Relaxed structures from a DFT study of interstitial C at the coincidence interface of B20 CoSi(001) with two sheets of graphene

They can include metastable forms and reference structures, such as a clean host or a free molecule. Learned potentials proposed many of the starting structures, and made any amorphous part.

A slab (C61Co48Si48, net moment 0.7 μB), relaxed in r2SCAN+rVV10 with the first 46 atoms held:
157
Lattice="8.7486 0 0 0 8.7486 0 0 0 31.25" pbc="T T F"
C 6.32 0.431 9.846
C 1.259 0.617 9.844
C 3.593 1.201 9.812
C 2.238 1.596 9.82
C 5.925 1.786 9.84
C 4.571 2.179 9.831
C 1.842 2.95 9.824
C 0.489 3.348 9.842
C 4.177 3.535 9.842
C 2.821 3.928 9.833
C 6.508 4.119 9.832
C 5.155 4.514 9.836
C 0.094 4.702 9.836
C 7.488 5.097 9.831
C 2.426 5.284 9.84
C 1.072 5.679 9.85
C 4.761 5.868 9.831
C 3.407 6.262 9.844
C 7.092 6.451 9.848
C 5.738 6.847 9.833
C 3.01 7.617 9.849
C 5.343 8.201 9.832
C 3.99 8.596 9.825
C 7.677 0.037 9.863
C 8.655 1.013 9.854
C 8.259 2.369 9.861
C 6.903 2.764 9.853
C 0.678 7.034 9.872
C 8.072 7.43 9.881
C 1.655 8.012 9.856
Si 2.715 0.742 13.039
Si 7.088 0.723 13.034
Co 3.533 2.921 13.045
Co 7.903 2.899 13.03
Si 2.714 5.113 13.038
Si 7.092 5.099 13.033
Co 3.523 7.294 13.036
Co 7.903 7.28 13.028
Si 1.336 2.848 13.624
Si 5.713 2.848 13.624
Si 1.334 7.224 13.619
Si 5.711 7.226 13.61
Co 0.5 0.695 13.847
Co 4.873 0.696 13.848
Co 0.499 5.068 13.842
Co 4.876 5.074 13.842
C 1.022 1.255 4.681
C 1.261 0.51 5.986
C 0.791 2.003 5.987
C 2.613 0.163 6.338
C 8.188 2.351 6.342
C 1.811 2.929 6.328
C 0.242 8.333 6.333
C 3.563 1.152 6.385
C 7.239 1.361 6.391
C 3.151 2.52 6.383
C 7.651 8.742 6.388
C 4.912 0.765 6.485
C 5.889 1.749 6.487
C 5.486 3.1 6.54
C 4.128 3.494 6.524
C 7.813 3.686 6.5
C 1.411 4.266 6.485
C 0.054 4.665 6.509
C 1.999 6.597 6.51
C 0.642 6.997 6.488
C 2.988 7.576 6.498
C 6.673 7.768 6.527
C 5.316 8.162 6.538
C 6.462 4.08 6.577
C 3.744 4.849 6.573
C 2.39 5.249 6.551
C 6.076 5.436 6.607
C 4.725 5.827 6.606
C 8.411 6.013 6.553
C 7.058 6.412 6.575
C 4.34 7.182 6.576
Co 7.006 4.149 15.148
Co 7.005 8.523 15.148
Si 3.52 2.004 15.16
Si 7.894 1.999 15.157
Co 2.631 4.155 15.151
Si 3.52 6.379 15.156
Si 7.894 6.375 15.153
Co 2.63 8.528 15.15
Co 1.385 1.938 16.028
Co 5.76 1.937 16.027
Si 0.498 4.178 15.965
Si 4.873 4.178 15.963
Co 1.385 6.312 16.026
Co 5.76 6.311 16.025
Si 0.499 8.551 15.965
Si 4.873 8.551 15.964
Co 3.567 2.86 17.31
Co 7.941 2.858 17.309
Co 3.567 7.233 17.309
Co 7.941 7.232 17.308
Si 2.698 0.629 17.365
Si 7.072 0.628 17.364
Si 2.698 5.004 17.365
Si 7.072 5.003 17.364
Co 0.46 0.678 18.221
Co 4.835 0.677 18.221
Si 1.331 2.814 18.173
Si 5.706 2.814 18.172
Co 0.461 5.052 18.221
Co 4.835 5.052 18.221
Si 1.331 7.189 18.172
Si 5.706 7.188 18.172
Co 2.644 4.133 19.5
Co 7.019 4.133 19.5
Co 2.644 8.508 19.5
Co 7.019 8.507 19.5
Si 3.518 1.995 19.551
Si 7.892 1.995 19.551
Si 3.518 6.369 19.551
Si 7.892 6.369 19.551
Co 1.377 1.948 20.417
Co 5.752 1.948 20.417
Si 0.51 4.183 20.36
Si 4.884 4.183 20.36
Co 1.377 6.322 20.417
Co 5.752 6.322 20.417
Si 0.51 8.557 20.36
Si 4.885 8.557 20.36
Co 3.577 2.873 21.692
Co 7.952 2.873 21.692
Co 3.577 7.247 21.692
Co 7.952 7.247 21.692
Si 2.688 0.635 21.759
Si 7.063 0.635 21.759
Si 2.688 5.009 21.759
Si 7.063 5.009 21.759
Co 0.445 0.658 22.583
Co 4.82 0.658 22.583
Si 1.325 2.809 22.573
Si 5.699 2.809 22.573
Co 0.446 5.033 22.583
Co 4.82 5.033 22.583
Si 1.325 7.183 22.573
Si 5.699 7.183 22.573
Co 2.682 4.104 23.858
Co 7.056 4.104 23.858
Co 2.682 8.478 23.858
Co 7.056 8.478 23.858
Si 3.552 1.961 24.118
Si 7.927 1.961 24.118
Si 3.552 6.336 24.118
Si 7.927 6.336 24.118
Co 1.363 1.9 24.697
Co 5.738 1.9 24.697
Si 0.543 4.104 24.747
Si 4.917 4.104 24.747
Co 1.363 6.274 24.697
Co 5.738 6.274 24.697
Si 0.543 8.479 24.747
Si 4.917 8.479 24.747

A slab (C61Co48Si48, net moment 1.9 μB), relaxed in r2SCAN+rVV10 with the first 46 atoms held:
157
Lattice="8.7486 0 0 0 8.7486 0 0 0 31.25" pbc="T T F"
C 6.32 0.431 9.846
C 1.259 0.617 9.844
C 3.593 1.201 9.812
C 2.238 1.596 9.82
C 5.925 1.786 9.84
C 4.571 2.179 9.831
C 1.842 2.95 9.824
C 0.489 3.348 9.842
C 4.177 3.535 9.842
C 2.821 3.928 9.833
C 6.508 4.119 9.832
C 5.155 4.514 9.836
C 0.094 4.702 9.836
C 7.488 5.097 9.831
C 2.426 5.284 9.84
C 1.072 5.679 9.85
C 4.761 5.868 9.831
C 3.407 6.262 9.844
C 7.092 6.451 9.848
C 5.738 6.847 9.833
C 3.01 7.617 9.849
C 5.343 8.201 9.832
C 3.99 8.596 9.825
C 7.677 0.037 9.863
C 8.655 1.013 9.854
C 8.259 2.369 9.861
C 6.903 2.764 9.853
C 0.678 7.034 9.872
C 8.072 7.43 9.881
C 1.655 8.012 9.856
Si 2.715 0.742 13.039
Si 7.088 0.723 13.034
Co 3.533 2.921 13.045
Co 7.903 2.899 13.03
Si 2.714 5.113 13.038
Si 7.092 5.099 13.033
Co 3.523 7.294 13.036
Co 7.903 7.28 13.028
Si 1.336 2.848 13.624
Si 5.713 2.848 13.624
Si 1.334 7.224 13.619
Si 5.711 7.226 13.61
Co 0.5 0.695 13.847
Co 4.873 0.696 13.848
Co 0.499 5.068 13.842
Co 4.876 5.074 13.842
C 1.389 4.305 5.52
C 1.757 3.023 6.345
C 0.108 4.672 6.349
C 2.313 5.229 6.335
C 7.602 0.023 6.428
C 2.541 0.217 6.391
C 1.186 0.634 6.393
C 4.874 0.796 6.419
C 3.519 1.205 6.394
C 7.206 1.373 6.428
C 5.856 1.769 6.424
C 0.782 1.97 6.378
C 8.183 2.349 6.399
C 3.147 2.554 6.371
C 5.481 3.123 6.405
C 4.13 3.519 6.38
C 7.803 3.698 6.379
C 6.468 4.101 6.391
C 3.73 4.863 6.36
C 6.05 5.456 6.392
C 4.692 5.844 6.382
C 8.387 6.063 6.378
C 7.038 6.435 6.399
C 1.947 6.645 6.363
C 0.604 7.046 6.386
C 4.294 7.209 6.394
C 2.929 7.608 6.383
C 6.629 7.789 6.423
C 5.268 8.183 6.418
C 0.207 8.397 6.41
C 1.392 4.306 7.089
Co 7.006 4.149 15.148
Co 7.005 8.523 15.149
Si 3.519 2.003 15.16
Si 7.894 1.999 15.157
Co 2.631 4.155 15.151
Si 3.52 6.379 15.156
Si 7.894 6.375 15.154
Co 2.63 8.528 15.15
Co 1.384 1.938 16.028
Co 5.76 1.937 16.027
Si 0.498 4.178 15.965
Si 4.872 4.178 15.963
Co 1.385 6.311 16.026
Co 5.76 6.311 16.025
Si 0.498 8.551 15.965
Si 4.873 8.551 15.965
Co 3.567 2.86 17.31
Co 7.941 2.858 17.309
Co 3.567 7.233 17.31
Co 7.941 7.232 17.308
Si 2.698 0.629 17.365
Si 7.072 0.628 17.365
Si 2.698 5.004 17.365
Si 7.072 5.003 17.364
Co 0.46 0.677 18.222
Co 4.835 0.677 18.222
Si 1.331 2.814 18.173
Si 5.705 2.814 18.173
Co 0.46 5.052 18.222
Co 4.835 5.052 18.221
Si 1.331 7.188 18.172
Si 5.706 7.188 18.172
Co 2.644 4.133 19.5
Co 7.019 4.133 19.5
Co 2.644 8.508 19.5
Co 7.019 8.507 19.5
Si 3.518 1.995 19.551
Si 7.892 1.995 19.551
Si 3.518 6.369 19.551
Si 7.892 6.369 19.551
Co 1.377 1.948 20.417
Co 5.751 1.948 20.417
Si 0.51 4.182 20.361
Si 4.884 4.182 20.36
Co 1.377 6.322 20.417
Co 5.751 6.322 20.417
Si 0.51 8.557 20.361
Si 4.884 8.557 20.36
Co 3.577 2.873 21.692
Co 7.951 2.872 21.692
Co 3.577 7.247 21.692
Co 7.951 7.247 21.692
Si 2.688 0.635 21.759
Si 7.062 0.635 21.759
Si 2.688 5.009 21.76
Si 7.062 5.009 21.759
Co 0.445 0.658 22.583
Co 4.82 0.658 22.583
Si 1.325 2.809 22.574
Si 5.699 2.809 22.574
Co 0.445 5.033 22.583
Co 4.82 5.033 22.583
Si 1.325 7.183 22.573
Si 5.699 7.183 22.573
Co 2.682 4.104 23.859
Co 7.056 4.104 23.859
Co 2.682 8.478 23.859
Co 7.056 8.478 23.859
Si 3.552 1.961 24.118
Si 7.927 1.961 24.118
Si 3.552 6.336 24.118
Si 7.927 6.336 24.118
Co 1.363 1.9 24.697
Co 5.737 1.9 24.697
Si 0.543 4.104 24.747
Si 4.917 4.104 24.747
Co 1.363 6.274 24.697
Co 5.737 6.274 24.697
Si 0.543 8.479 24.747
Si 4.917 8.479 24.747

A slab (C61Co48Si48, net moment 1.9 μB), relaxed in r2SCAN+rVV10 with the first 46 atoms held:
157
Lattice="8.7486 0 0 0 8.7486 0 0 0 31.25" pbc="T T F"
C 6.32 0.431 9.846
C 1.259 0.617 9.844
C 3.593 1.201 9.812
C 2.238 1.596 9.82
C 5.925 1.786 9.84
C 4.571 2.179 9.831
C 1.842 2.95 9.824
C 0.489 3.348 9.842
C 4.177 3.535 9.842
C 2.821 3.928 9.833
C 6.508 4.119 9.832
C 5.155 4.514 9.836
C 0.094 4.702 9.836
C 7.488 5.097 9.831
C 2.426 5.284 9.84
C 1.072 5.679 9.85
C 4.761 5.868 9.831
C 3.407 6.262 9.844
C 7.092 6.451 9.848
C 5.738 6.847 9.833
C 3.01 7.617 9.849
C 5.343 8.201 9.832
C 3.99 8.596 9.825
C 7.677 0.037 9.863
C 8.655 1.013 9.854
C 8.259 2.369 9.861
C 6.903 2.764 9.853
C 0.678 7.034 9.872
C 8.072 7.43 9.881
C 1.655 8.012 9.856
Si 2.715 0.742 13.039
Si 7.088 0.723 13.034
Co 3.533 2.921 13.045
Co 7.903 2.899 13.03
Si 2.714 5.113 13.038
Si 7.092 5.099 13.033
Co 3.523 7.294 13.036
Co 7.903 7.28 13.028
Si 1.336 2.848 13.624
Si 5.713 2.848 13.624
Si 1.334 7.224 13.619
Si 5.711 7.226 13.61
Co 0.5 0.695 13.847
Co 4.873 0.696 13.848
Co 0.499 5.068 13.842
Co 4.876 5.074 13.842
C 7.587 8.665 5.539
C 2.509 0.12 6.41
C 1.173 0.524 6.398
C 4.846 0.703 6.399
C 3.495 1.099 6.421
C 7.22 1.198 6.372
C 5.829 1.668 6.394
C 0.794 1.872 6.415
C 8.194 2.252 6.399
C 3.12 2.453 6.438
C 1.771 2.849 6.44
C 5.457 3.017 6.415
C 4.102 3.426 6.436
C 7.79 3.587 6.411
C 6.436 4.004 6.411
C 1.375 4.198 6.441
C 0.021 4.573 6.425
C 3.709 4.787 6.436
C 2.347 5.181 6.438
C 6.048 5.362 6.404
C 4.683 5.761 6.414
C 8.373 5.924 6.404
C 7.029 6.324 6.385
C 1.939 6.535 6.418
C 0.589 6.907 6.398
C 4.284 7.126 6.403
C 2.926 7.514 6.412
C 6.663 7.741 6.361
C 5.246 8.108 6.382
C 0.121 8.298 6.374
C 7.585 8.664 7.11
Co 7.006 4.149 15.148
Co 7.005 8.523 15.148
Si 3.519 2.003 15.16
Si 7.894 1.999 15.158
Co 2.631 4.155 15.151
Si 3.52 6.379 15.156
Si 7.894 6.375 15.153
Co 2.63 8.528 15.15
Co 1.385 1.938 16.028
Co 5.76 1.937 16.027
Si 0.498 4.178 15.965
Si 4.873 4.178 15.963
Co 1.385 6.312 16.026
Co 5.76 6.311 16.025
Si 0.499 8.551 15.965
Si 4.873 8.551 15.965
Co 3.567 2.86 17.31
Co 7.941 2.859 17.309
Co 3.567 7.233 17.31
Co 7.941 7.232 17.308
Si 2.698 0.629 17.365
Si 7.072 0.628 17.365
Si 2.698 5.004 17.365
Si 7.072 5.003 17.364
Co 0.46 0.677 18.222
Co 4.835 0.677 18.221
Si 1.331 2.814 18.173
Si 5.705 2.814 18.173
Co 0.46 5.052 18.222
Co 4.835 5.052 18.221
Si 1.331 7.189 18.172
Si 5.706 7.188 18.172
Co 2.644 4.133 19.5
Co 7.019 4.133 19.5
Co 2.644 8.508 19.5
Co 7.019 8.507 19.5
Si 3.518 1.995 19.551
Si 7.892 1.995 19.551
Si 3.518 6.369 19.551
Si 7.892 6.369 19.551
Co 1.377 1.948 20.417
Co 5.751 1.948 20.417
Si 0.51 4.182 20.361
Si 4.884 4.182 20.36
Co 1.377 6.322 20.417
Co 5.751 6.322 20.417
Si 0.51 8.557 20.36
Si 4.884 8.557 20.36
Co 3.577 2.873 21.692
Co 7.951 2.873 21.692
Co 3.577 7.247 21.692
Co 7.952 7.247 21.692
Si 2.688 0.635 21.759
Si 7.062 0.635 21.759
Si 2.688 5.009 21.759
Si 7.062 5.009 21.759
Co 0.445 0.658 22.583
Co 4.82 0.658 22.583
Si 1.325 2.809 22.573
Si 5.699 2.809 22.573
Co 0.445 5.033 22.583
Co 4.82 5.033 22.583
Si 1.325 7.183 22.573
Si 5.699 7.183 22.573
Co 2.682 4.104 23.859
Co 7.056 4.104 23.859
Co 2.682 8.478 23.859
Co 7.056 8.478 23.859
Si 3.552 1.961 24.118
Si 7.927 1.961 24.118
Si 3.552 6.336 24.118
Si 7.927 6.336 24.118
Co 1.363 1.9 24.697
Co 5.737 1.9 24.697
Si 0.543 4.104 24.747
Si 4.917 4.104 24.747
Co 1.363 6.274 24.697
Co 5.737 6.274 24.697
Si 0.543 8.479 24.747
Si 4.917 8.479 24.747

A slab (C61Co48Si48, net moment 1.9 μB), relaxed in r2SCAN+rVV10 with the first 46 atoms held:
157
Lattice="8.7486 0 0 0 8.7486 0 0 0 31.25" pbc="T T F"
C 6.32 0.431 9.846
C 1.259 0.617 9.844
C 3.593 1.201 9.812
C 2.238 1.596 9.82
C 5.925 1.786 9.84
C 4.571 2.179 9.831
C 1.842 2.95 9.824
C 0.489 3.348 9.842
C 4.177 3.535 9.842
C 2.821 3.928 9.833
C 6.508 4.119 9.832
C 5.155 4.514 9.836
C 0.094 4.702 9.836
C 7.488 5.097 9.831
C 2.426 5.284 9.84
C 1.072 5.679 9.85
C 4.761 5.868 9.831
C 3.407 6.262 9.844
C 7.092 6.451 9.848
C 5.738 6.847 9.833
C 3.01 7.617 9.849
C 5.343 8.201 9.832
C 3.99 8.596 9.825
C 7.677 0.037 9.863
C 8.655 1.013 9.854
C 8.259 2.369 9.861
C 6.903 2.764 9.853
C 0.678 7.034 9.872
C 8.072 7.43 9.881
C 1.655 8.012 9.856
Si 2.715 0.742 13.039
Si 7.088 0.723 13.034
Co 3.533 2.921 13.045
Co 7.903 2.899 13.03
Si 2.714 5.113 13.038
Si 7.092 5.099 13.033
Co 3.523 7.294 13.036
Co 7.903 7.28 13.028
Si 1.336 2.848 13.624
Si 5.713 2.848 13.624
Si 1.334 7.224 13.619
Si 5.711 7.226 13.61
Co 0.5 0.695 13.847
Co 4.873 0.696 13.848
Co 0.499 5.068 13.842
Co 4.876 5.074 13.842
C 4.949 0.771 5.515
C 3.666 1.139 6.342
C 5.872 1.695 6.332
C 5.315 8.238 6.345
C 2.613 0.164 6.375
C 1.277 0.568 6.391
C 7.288 1.329 6.362
C 0.86 1.923 6.391
C 8.251 2.311 6.383
C 3.197 2.529 6.369
C 1.848 2.901 6.394
C 5.506 3.112 6.358
C 4.162 3.512 6.378
C 7.852 3.676 6.394
C 6.487 4.075 6.381
C 1.439 4.256 6.419
C 0.077 4.65 6.419
C 3.766 4.863 6.403
C 2.412 5.239 6.423
C 6.099 5.432 6.39
C 4.744 5.849 6.388
C 8.433 6.011 6.423
C 7.078 6.42 6.398
C 2.016 6.588 6.426
C 0.666 6.984 6.428
C 4.341 7.186 6.375
C 2.993 7.565 6.395
C 6.706 7.769 6.375
C 0.291 8.338 6.409
C 7.689 8.734 6.384
C 4.949 0.774 7.085
Co 7.006 4.149 15.148
Co 7.005 8.523 15.149
Si 3.519 2.003 15.16
Si 7.894 1.999 15.157
Co 2.631 4.155 15.151
Si 3.52 6.379 15.156
Si 7.894 6.375 15.154
Co 2.63 8.527 15.15
Co 1.384 1.938 16.028
Co 5.76 1.937 16.027
Si 0.498 4.178 15.965
Si 4.872 4.178 15.963
Co 1.385 6.311 16.026
Co 5.76 6.311 16.025
Si 0.498 8.551 15.965
Si 4.873 8.551 15.965
Co 3.567 2.86 17.31
Co 7.941 2.858 17.309
Co 3.567 7.233 17.31
Co 7.941 7.232 17.308
Si 2.698 0.629 17.365
Si 7.072 0.628 17.365
Si 2.698 5.004 17.365
Si 7.072 5.003 17.364
Co 0.46 0.677 18.222
Co 4.835 0.677 18.222
Si 1.331 2.814 18.173
Si 5.705 2.814 18.173
Co 0.46 5.052 18.222
Co 4.835 5.052 18.221
Si 1.331 7.188 18.172
Si 5.706 7.188 18.172
Co 2.644 4.133 19.5
Co 7.019 4.133 19.5
Co 2.644 8.508 19.5
Co 7.019 8.507 19.5
Si 3.518 1.995 19.551
Si 7.892 1.995 19.551
Si 3.518 6.369 19.551
Si 7.892 6.369 19.551
Co 1.377 1.948 20.417
Co 5.751 1.948 20.417
Si 0.51 4.182 20.361
Si 4.884 4.182 20.361
Co 1.377 6.322 20.417
Co 5.751 6.322 20.417
Si 0.51 8.557 20.361
Si 4.884 8.557 20.361
Co 3.577 2.873 21.692
Co 7.951 2.872 21.692
Co 3.577 7.247 21.692
Co 7.951 7.247 21.692
Si 2.688 0.635 21.76
Si 7.062 0.635 21.76
Si 2.688 5.009 21.76
Si 7.062 5.009 21.76
Co 0.445 0.658 22.583
Co 4.82 0.658 22.583
Si 1.325 2.809 22.574
Si 5.699 2.809 22.574
Co 0.445 5.033 22.583
Co 4.82 5.033 22.583
Si 1.325 7.183 22.574
Si 5.699 7.183 22.574
Co 2.682 4.104 23.859
Co 7.056 4.104 23.859
Co 2.682 8.478 23.859
Co 7.056 8.478 23.859
Si 3.552 1.961 24.118
Si 7.927 1.961 24.118
Si 3.552 6.336 24.118
Si 7.927 6.336 24.118
Co 1.363 1.9 24.697
Co 5.737 1.9 24.697
Si 0.543 4.104 24.747
Si 4.917 4.104 24.747
Co 1.363 6.274 24.697
Co 5.737 6.274 24.697
Si 0.543 8.479 24.747
Si 4.917 8.479 24.747

A slab (C60Co48Si48), relaxed in r2SCAN+rVV10 with the first 46 atoms held:
156
Lattice="8.7486 0 0 0 8.7486 0 0 0 31.25" pbc="T T F"
C 6.32 0.431 9.846
C 1.259 0.617 9.844
C 3.593 1.201 9.812
C 2.238 1.596 9.82
C 5.925 1.786 9.84
C 4.571 2.179 9.831
C 1.842 2.95 9.824
C 0.489 3.348 9.842
C 4.177 3.535 9.842
C 2.821 3.928 9.833
C 6.508 4.119 9.832
C 5.155 4.514 9.836
C 0.094 4.702 9.836
C 7.488 5.097 9.831
C 2.426 5.284 9.84
C 1.072 5.679 9.85
C 4.761 5.868 9.831
C 3.407 6.262 9.844
C 7.092 6.451 9.848
C 5.738 6.847 9.833
C 3.01 7.617 9.849
C 5.343 8.201 9.832
C 3.99 8.596 9.825
C 7.677 0.037 9.863
C 8.655 1.013 9.854
C 8.259 2.369 9.861
C 6.903 2.764 9.853
C 0.678 7.034 9.872
C 8.072 7.43 9.881
C 1.655 8.012 9.856
Si 2.715 0.742 13.039
Si 7.088 0.723 13.034
Co 3.533 2.921 13.045
Co 7.903 2.899 13.03
Si 2.714 5.113 13.038
Si 7.092 5.099 13.033
Co 3.523 7.294 13.036
Co 7.903 7.28 13.028
Si 1.336 2.848 13.624
Si 5.713 2.848 13.624
Si 1.334 7.224 13.619
Si 5.711 7.226 13.61
Co 0.5 0.695 13.847
Co 4.873 0.696 13.848
Co 0.499 5.068 13.842
Co 4.876 5.074 13.842
C 2.561 0.111 6.481
C 1.206 0.506 6.484
C 4.894 0.694 6.478
C 3.539 1.09 6.477
C 7.226 1.278 6.484
C 5.872 1.673 6.48
C 0.811 1.861 6.482
C 8.205 2.256 6.484
C 3.144 2.444 6.477
C 1.789 2.839 6.479
C 5.477 3.027 6.479
C 4.122 3.423 6.478
C 7.81 3.611 6.483
C 6.455 4.006 6.481
C 1.394 4.194 6.48
C 0.04 4.589 6.483
C 3.727 4.777 6.479
C 2.373 5.172 6.481
C 6.06 5.36 6.481
C 4.705 5.755 6.48
C 8.393 5.944 6.484
C 7.038 6.339 6.484
C 1.977 6.527 6.484
C 0.623 6.922 6.486
C 4.31 7.11 6.48
C 2.956 7.505 6.482
C 6.643 7.693 6.483
C 5.289 8.088 6.48
C 0.228 8.277 6.487
C 7.622 8.672 6.486
Co 7.006 4.149 15.148
Co 7.005 8.522 15.149
Si 3.519 2.003 15.16
Si 7.894 1.998 15.158
Co 2.631 4.155 15.151
Si 3.52 6.379 15.157
Si 7.894 6.375 15.154
Co 2.63 8.528 15.15
Co 1.384 1.938 16.028
Co 5.76 1.937 16.027
Si 0.498 4.178 15.965
Si 4.872 4.178 15.963
Co 1.384 6.311 16.026
Co 5.76 6.311 16.025
Si 0.498 8.551 15.965
Si 4.873 8.551 15.965
Co 3.567 2.86 17.31
Co 7.941 2.858 17.309
Co 3.567 7.233 17.31
Co 7.941 7.232 17.308
Si 2.698 0.629 17.365
Si 7.072 0.628 17.365
Si 2.697 5.004 17.365
Si 7.072 5.003 17.365
Co 0.46 0.677 18.222
Co 4.835 0.677 18.222
Si 1.331 2.814 18.173
Si 5.705 2.814 18.173
Co 0.46 5.052 18.222
Co 4.835 5.052 18.222
Si 1.331 7.188 18.172
Si 5.705 7.188 18.172
Co 2.644 4.133 19.501
Co 7.019 4.133 19.501
Co 2.644 8.508 19.5
Co 7.019 8.507 19.501
Si 3.518 1.995 19.551
Si 7.892 1.995 19.551
Si 3.518 6.369 19.551
Si 7.892 6.369 19.551
Co 1.377 1.948 20.417
Co 5.751 1.948 20.417
Si 0.51 4.182 20.361
Si 4.884 4.182 20.361
Co 1.377 6.322 20.417
Co 5.751 6.322 20.417
Si 0.51 8.557 20.361
Si 4.884 8.557 20.361
Co 3.577 2.873 21.692
Co 7.951 2.872 21.692
Co 3.577 7.247 21.692
Co 7.951 7.247 21.692
Si 2.688 0.635 21.76
Si 7.062 0.635 21.76
Si 2.688 5.009 21.76
Si 7.062 5.009 21.76
Co 0.445 0.658 22.583
Co 4.82 0.658 22.583
Si 1.325 2.809 22.574
Si 5.699 2.809 22.574
Co 0.445 5.033 22.583
Co 4.82 5.033 22.583
Si 1.325 7.183 22.574
Si 5.699 7.183 22.574
Co 2.682 4.104 23.859
Co 7.056 4.104 23.859
Co 2.682 8.478 23.859
Co 7.056 8.478 23.859
Si 3.552 1.961 24.118
Si 7.926 1.961 24.118
Si 3.552 6.336 24.118
Si 7.927 6.336 24.118
Co 1.363 1.9 24.697
Co 5.737 1.9 24.697
Si 0.543 4.104 24.747
Si 4.917 4.104 24.747
Co 1.363 6.274 24.697
Co 5.737 6.274 24.697
Si 0.543 8.479 24.747
Si 4.917 8.479 24.747
